Relaxed structures from a DFT study of Zr on C's site in SiC (P63mc); 4H polytype, quasi-cubic (k) C site, Zr relaxed off the site

They can include metastable forms, forms that only their symmetry keeps from distorting, and reference structures, such as a clean host or a free molecule. Many lattices were held, and may come from another functional.

A supercell with the defect (35 C, 36 Si and 1 Zr atoms, charge +2), relaxed in r2SCAN:
72
Lattice="9.228 0 0 4.614 7.9917 0 0 0 10.0714" pbc="T T T"
Si 4.609 2.671 0.025
Si 7.694 2.694 0.017
Si 12.287 5.333 0.017
Si 10.786 7.983 0.02
Zr 5.191 7.961 1.137
C 6.151 0.004 1.889
C 1.492 2.577 1.865
C 4.588 2.657 1.9
C 7.623 2.715 1.895
C 9.217 5.314 1.873
C 12.261 5.266 1.891
C 6.103 5.386 1.891
C 7.668 7.967 1.887
Si 3.062 1.762 2.53
Si 6.123 1.774 2.519
Si 4.576 4.431 2.528
Si 10.737 4.393 2.498
Si 7.671 4.464 2.509
Si 9.254 7.086 2.497
Si 12.342 7.083 2.506
Si 9.107 1.836 2.634
Si 6.366 6.965 2.883
C 3.07 1.763 4.42
C 6.149 1.774 4.412
C 4.619 4.439 4.422
C 7.688 4.446 4.401
C 10.761 4.428 4.384
C 9.245 7.094 4.387
C 12.313 7.094 4.437
C 9.214 1.793 4.5
C 6.203 7.076 4.652
Si 4.614 2.659 5.036
Si 7.665 2.684 5.038
Si 10.771 2.681 5.026
Si 9.236 5.323 5.018
Si 12.293 5.315 5.009
Si 10.77 7.985 5.006
Si 13.83 7.991 5.034
Si 3.151 0.006 5.078
Si 6.162 5.268 5.096
C 4.616 2.665 6.932
C 7.672 2.709 6.915
C 10.776 2.699 6.896
C 9.235 5.328 6.908
C 12.284 5.309 6.899
C 7.751 7.986 6.928
C 10.743 7.984 6.898
C 9.222 0.008 7.025
C 6.171 5.296 6.952
Si 1.678 0.963 7.45
Si 7.55 0.979 7.475
Si 9.229 3.564 7.548
Si 4.607 6.078 7.491
Si 4.632 0.901 7.575
Si 6.138 3.547 7.593
Si 3.083 3.552 7.559
Si 7.711 6.207 7.552
Si 10.764 6.214 7.551
Si 9.196 0.041 8.927
C 1.606 0.918 9.312
C 7.669 0.93 9.405
C 3.08 3.56 9.447
C 9.228 3.555 9.436
C 4.606 6.22 9.403
C 7.709 6.21 9.433
C 10.773 6.224 9.442
C 4.645 0.897 9.462
C 6.144 3.567 9.479
Si 10.766 2.685 10.041
Si 7.747 7.969 10.036
Si 9.241 5.326 10.067
Si 6.172 5.351 10.063

A supercell with the defect (127 C, 128 Si and 1 Zr atoms, charge +2), relaxed in r2SCAN:
256
Lattice="12.304 0 0 6.152 10.6556 0 0 0 20.1428" pbc="T T T"
Si 4.615 2.668 0.005
Si 7.685 2.667 0.008
Si 10.763 2.698 0.008
Si 6.142 5.332 0.01
Si 9.221 5.34 0.006
Si 12.302 5.337 0.001
Si 15.374 5.331 0.006
Si 13.842 7.991 0.005
Si 16.897 7.99 0.016
Si 15.381 10.648 0.015
Si 12.32 10.653 0.006
Zr 6.742 10.639 1.133
C 9.225 0.004 1.887
C 1.506 2.593 1.858
C 4.598 2.651 1.89
C 7.673 2.665 1.89
C 10.711 2.713 1.89
C 6.142 5.324 1.893
C 9.202 5.346 1.888
C 12.291 5.318 1.885
C 15.354 5.293 1.887
C 4.583 7.936 1.891
C 7.663 8.026 1.889
C 10.762 7.986 1.885
C 13.837 7.986 1.887
C 9.209 10.635 1.877
C 12.302 10.652 1.888
Si 3.069 1.765 2.539
Si 6.145 1.772 2.527
Si 9.207 1.776 2.527
Si 4.601 4.431 2.526
Si 7.676 4.438 2.528
Si 13.819 4.409 2.515
Si 10.738 4.466 2.53
Si 6.123 7.095 2.538
Si 9.23 7.102 2.525
Si 12.308 7.097 2.525
Si 15.362 7.075 2.527
Si 10.784 9.756 2.52
Si 13.852 9.764 2.526
Si 16.963 9.753 2.509
Si 12.194 1.838 2.643
Si 7.906 9.616 2.881
C 3.069 1.762 4.429
C 6.151 1.773 4.416
C 9.229 1.775 4.419
C 4.613 4.434 4.416
C 7.688 4.437 4.418
C 10.761 4.441 4.42
C 13.84 4.425 4.407
C 6.16 7.105 4.43
C 9.227 7.101 4.42
C 12.307 7.1 4.414
C 15.382 7.096 4.416
C 10.776 9.769 4.417
C 13.853 9.765 4.415
C 16.931 9.761 4.428
C 12.292 1.794 4.495
C 7.745 9.734 4.641
Si 4.616 2.661 5.048
Si 7.689 2.66 5.046
Si 3.074 5.321 5.041
Si 6.15 5.32 5.048
Si 9.224 5.319 5.05
Si 12.303 5.322 5.041
Si 10.772 7.987 5.047
Si 13.847 7.988 5.042
Si 16.916 7.991 5.048
Si 15.391 10.649 5.043
Si 12.32 10.654 5.045
Si 3.128 0.009 5.128
Si 10.746 2.673 5.077
Si 13.842 2.666 5.071
Si 7.698 7.936 5.132
Si 18.446 10.653 5.081
C 1.543 2.662 6.946
C 4.615 2.66 6.933
C 7.69 2.661 6.931
C 3.075 5.322 6.926
C 6.151 5.322 6.933
C 9.225 5.324 6.934
C 12.305 5.323 6.925
C 4.615 7.986 6.934
C 10.767 7.989 6.93
C 13.844 7.989 6.926
C 12.309 10.654 6.931
C 15.384 10.654 6.931
C 3.098 0.006 6.983
C 10.758 2.665 6.951
C 7.691 7.966 6.985
C 6.152 10.653 6.959
Si 1.54 0.887 7.581
Si 4.631 0.892 7.585
Si 7.695 0.884 7.56
Si 10.763 0.885 7.574
Si 3.079 3.55 7.567
Si 6.151 3.547 7.561
Si 9.222 3.549 7.57
Si 12.302 3.55 7.566
Si 4.612 6.211 7.56
Si 7.687 6.196 7.587
Si 10.766 6.21 7.559
Si 13.842 6.212 7.555
Si 6.147 8.872 7.579
Si 9.234 8.872 7.583
Si 12.307 8.877 7.558
Si 15.381 8.877 7.559
C 10.763 6.212 9.45
C 13.841 6.212 9.447
C 12.303 8.877 9.45
C 1.538 0.886 9.467
C 4.62 0.888 9.468
C 7.691 0.886 9.453
C 10.764 0.886 9.463
C 3.077 3.549 9.457
C 6.151 3.549 9.453
C 9.224 3.549 9.459
C 12.303 3.549 9.456
C 4.613 6.212 9.453
C 7.687 6.206 9.47
C 6.15 8.876 9.466
C 9.229 8.875 9.466
C 15.379 8.877 9.452
Si 1.538 2.664 10.075
Si 4.617 2.665 10.077
Si 7.688 2.662 10.073
Si 10.765 2.664 10.075
Si 3.076 5.327 10.069
Si 6.149 5.322 10.077
Si 9.228 5.324 10.077
Si 12.304 5.328 10.067
Si 4.611 7.989 10.074
Si 7.69 7.987 10.079
Si 10.77 7.987 10.071
Si 13.842 7.989 10.066
Si 6.151 10.654 10.077
Si 9.231 10.654 10.078
Si 12.309 10.654 10.073
Si 15.38 10.653 10.073
C 0 0.001 11.968
C 3.077 0 11.967
C 6.156 0.001 11.958
C 9.229 0 11.965
C 4.616 2.667 11.963
C 7.689 2.665 11.961
C 10.767 2.666 11.965
C 13.841 2.666 11.965
C 3.077 5.329 11.956
C 6.151 5.327 11.964
C 9.228 5.328 11.962
C 12.304 5.331 11.954
C 7.691 7.993 11.968
C 10.77 7.99 11.957
C 13.842 7.991 11.954
C 16.917 7.993 11.965
Si 3.081 1.781 12.579
Si 6.154 1.777 12.584
Si 9.226 1.78 12.58
Si 12.304 1.778 12.582
Si 4.614 4.442 12.586
Si 7.691 4.442 12.585
Si 10.768 4.448 12.578
Si 13.843 4.449 12.575
Si 6.152 7.102 12.582
Si 9.234 7.104 12.58
Si 12.308 7.105 12.58
Si 15.377 7.104 12.578
Si 7.69 9.77 12.583
Si 10.774 9.765 12.575
Si 13.841 9.766 12.578
Si 16.919 9.769 12.583
C 3.081 1.783 14.473
C 6.155 1.779 14.481
C 9.227 1.783 14.477
C 12.304 1.782 14.494
C 4.615 4.445 14.482
C 7.692 4.445 14.483
C 10.769 4.455 14.472
C 13.843 4.456 14.467
C 6.154 7.105 14.479
C 9.237 7.108 14.474
C 12.31 7.109 14.476
C 15.377 7.107 14.473
C 7.689 9.774 14.496
C 10.779 9.765 14.466
C 13.841 9.767 14.472
C 16.92 9.772 14.495
Si 3.1 0.001 15.061
Si 6.156 0.003 15.092
Si 9.211 0.004 15.074
Si 12.3 0.006 15.073
Si 4.619 2.67 15.095
Si 7.687 2.67 15.099
Si 10.757 2.687 15.07
Si 13.851 2.689 15.064
Si 6.153 5.328 15.099
Si 9.228 5.334 15.094
Si 12.306 5.338 15.092
Si 15.381 5.333 15.093
Si 7.698 7.983 15.073
Si 10.775 7.993 15.09
Si 13.842 7.994 15.096
Si 16.911 7.982 15.077
C 13.85 2.708 16.946
C 9.27 10.645 16.942
C 4.617 2.669 16.988
C 7.687 2.67 16.993
C 10.753 2.713 16.958
C 6.151 5.331 16.993
C 9.227 5.34 16.989
C 12.305 5.338 16.984
C 15.377 5.335 16.985
C 7.712 7.977 16.965
C 10.775 7.992 16.981
C 13.843 7.995 16.988
C 16.896 7.974 16.968
C 12.307 10.654 16.985
C 15.344 10.652 16.963
C 12.295 0.011 17.074
Si 1.677 0.968 17.497
Si 10.615 0.987 17.532
Si 6.15 8.738 17.544
Si 4.639 0.895 17.609
Si 7.667 0.896 17.625
Si 3.09 3.572 17.611
Si 6.15 3.556 17.626
Si 9.207 3.579 17.623
Si 12.302 3.573 17.606
Si 4.605 6.199 17.624
Si 7.691 6.203 17.622
Si 10.767 6.22 17.62
Si 13.841 6.221 17.622
Si 9.246 8.873 17.596
Si 12.307 8.88 17.621
Si 15.369 8.878 17.621
Si 12.271 0.042 18.989
C 1.605 0.923 19.361
C 4.634 0.891 19.509
C 7.698 0.889 19.516
C 10.738 0.927 19.462
C 3.079 3.557 19.507
C 6.148 3.556 19.52
C 9.22 3.564 19.516
C 12.3 3.558 19.501
C 4.608 6.219 19.515
C 7.678 6.231 19.521
C 10.762 6.215 19.514
C 13.839 6.217 19.515
C 6.144 8.881 19.463
C 9.244 8.873 19.489
C 12.308 8.88 19.515
C 15.382 8.885 19.513
Si 13.844 2.693 20.103
Si 7.713 8.004 20.125
Si 10.781 7.984 20.14
Si 9.284 10.633 20.095

A supercell with the defect (35 C, 36 Si and 1 Zr atoms, charge +2), relaxed in HSE06 with r2SCAN's correction to the forces for the k-mesh:
72
Lattice="9.2062 0 0 4.6031 7.9728 0 0 0 10.0483" pbc="T T T"
Si 4.595 2.663 0.028
Si 7.673 2.686 0.02
Si 12.256 5.32 0.021
Si 10.761 7.962 0.023
Zr 5.182 7.947 1.137
C 6.137 0.002 1.888
C 1.483 2.563 1.862
C 4.575 2.651 1.899
C 7.603 2.709 1.895
C 9.193 5.3 1.87
C 12.229 5.253 1.889
C 6.085 5.38 1.89
C 7.646 7.946 1.884
Si 3.056 1.759 2.526
Si 6.11 1.771 2.516
Si 4.568 4.424 2.524
Si 10.711 4.381 2.493
Si 7.651 4.458 2.504
Si 9.233 7.071 2.492
Si 12.32 7.069 2.501
Si 9.083 1.831 2.636
Si 6.349 6.954 2.884
C 3.068 1.765 4.412
C 6.14 1.776 4.404
C 4.614 4.435 4.414
C 7.675 4.443 4.392
C 10.741 4.424 4.374
C 9.229 7.083 4.377
C 12.291 7.084 4.427
C 9.197 1.795 4.496
C 6.195 7.066 4.651
Si 9.198 0.003 5.028
Si 4.605 2.657 5.026
Si 7.648 2.683 5.029
Si 10.749 2.679 5.016
Si 9.217 5.314 5.007
Si 12.267 5.306 4.997
Si 10.748 7.969 4.995
Si 3.148 0.01 5.069
Si 6.15 5.258 5.088
C 4.606 2.659 6.919
C 7.654 2.704 6.902
C 10.751 2.694 6.883
C 6.158 5.283 6.941
C 9.215 5.316 6.893
C 12.255 5.297 6.884
C 7.736 7.966 6.915
C 10.718 7.965 6.883
C 9.2 0.009 7.012
Si 1.674 0.959 7.432
Si 7.53 0.976 7.459
Si 3.074 3.542 7.545
Si 9.206 3.554 7.533
Si 4.594 6.061 7.474
Si 7.692 6.19 7.537
Si 10.737 6.198 7.536
Si 4.621 0.898 7.562
Si 6.121 3.536 7.581
Si 9.174 0.04 8.907
C 1.596 0.908 9.292
C 4.629 0.891 9.444
C 7.65 0.922 9.388
C 3.068 3.548 9.428
C 9.2 3.542 9.416
C 4.59 6.205 9.385
C 7.686 6.191 9.413
C 10.742 6.205 9.422
C 6.123 3.555 9.461
Si 10.737 2.676 10.019
Si 6.154 5.339 10.043
Si 9.217 5.312 10.045
Si 7.726 7.948 10.015

A supercell with the defect (35 C, 36 Si and 1 Zr atoms, charge +2), relaxed in PBEsol with r2SCAN's correction to the forces for the k-mesh:
72
Lattice="9.2371 0 0 4.6185 7.9995 0 0 0 10.0796" pbc="T T T"
Si 4.609 2.673 0.029
Si 7.697 2.697 0.021
Si 12.297 5.338 0.022
Si 10.797 7.989 0.025
Zr 5.217 7.963 1.133
C 6.162 0.004 1.895
C 1.483 2.56 1.867
C 4.588 2.661 1.906
C 7.624 2.721 1.901
C 9.224 5.317 1.875
C 12.267 5.27 1.897
C 6.097 5.406 1.893
C 7.673 7.972 1.888
Si 3.065 1.763 2.534
Si 6.128 1.778 2.524
Si 4.58 4.441 2.532
Si 10.743 4.39 2.5
Si 7.674 4.478 2.511
Si 9.266 7.094 2.499
Si 12.367 7.096 2.505
Si 9.106 1.828 2.638
Si 6.386 6.974 2.9
C 3.078 1.771 4.426
C 6.16 1.783 4.418
C 10.777 4.438 4.386
C 4.63 4.45 4.427
C 7.701 4.459 4.404
C 9.262 7.106 4.389
C 12.334 7.108 4.438
C 9.227 1.8 4.507
C 6.216 7.091 4.674
Si 9.228 0.004 5.046
Si 4.621 2.666 5.042
Si 7.674 2.693 5.042
Si 10.784 2.687 5.03
Si 9.249 5.332 5.022
Si 12.308 5.325 5.012
Si 10.786 7.997 5.009
Si 3.163 0.011 5.086
Si 6.171 5.275 5.105
C 4.621 2.668 6.94
C 7.679 2.717 6.922
C 10.786 2.704 6.904
C 9.246 5.333 6.914
C 12.295 5.314 6.905
C 7.764 7.991 6.938
C 10.753 7.99 6.904
C 9.23 0.009 7.03
C 6.179 5.301 6.964
Si 1.679 0.961 7.453
Si 7.555 0.98 7.48
Si 4.609 6.083 7.498
Si 4.636 0.902 7.588
Si 6.14 3.548 7.607
Si 3.084 3.553 7.57
Si 9.237 3.565 7.557
Si 7.719 6.21 7.561
Si 10.773 6.219 7.561
Si 9.203 0.043 8.937
C 1.603 0.912 9.323
C 7.673 0.928 9.422
C 9.231 3.553 9.446
C 4.604 6.228 9.419
C 7.714 6.21 9.441
C 4.646 0.895 9.476
C 3.076 3.56 9.459
C 6.141 3.569 9.493
C 10.779 6.226 9.452
Si 7.752 7.974 10.045
Si 10.772 2.681 10.051
Si 9.249 5.329 10.076
Si 6.174 5.361 10.074
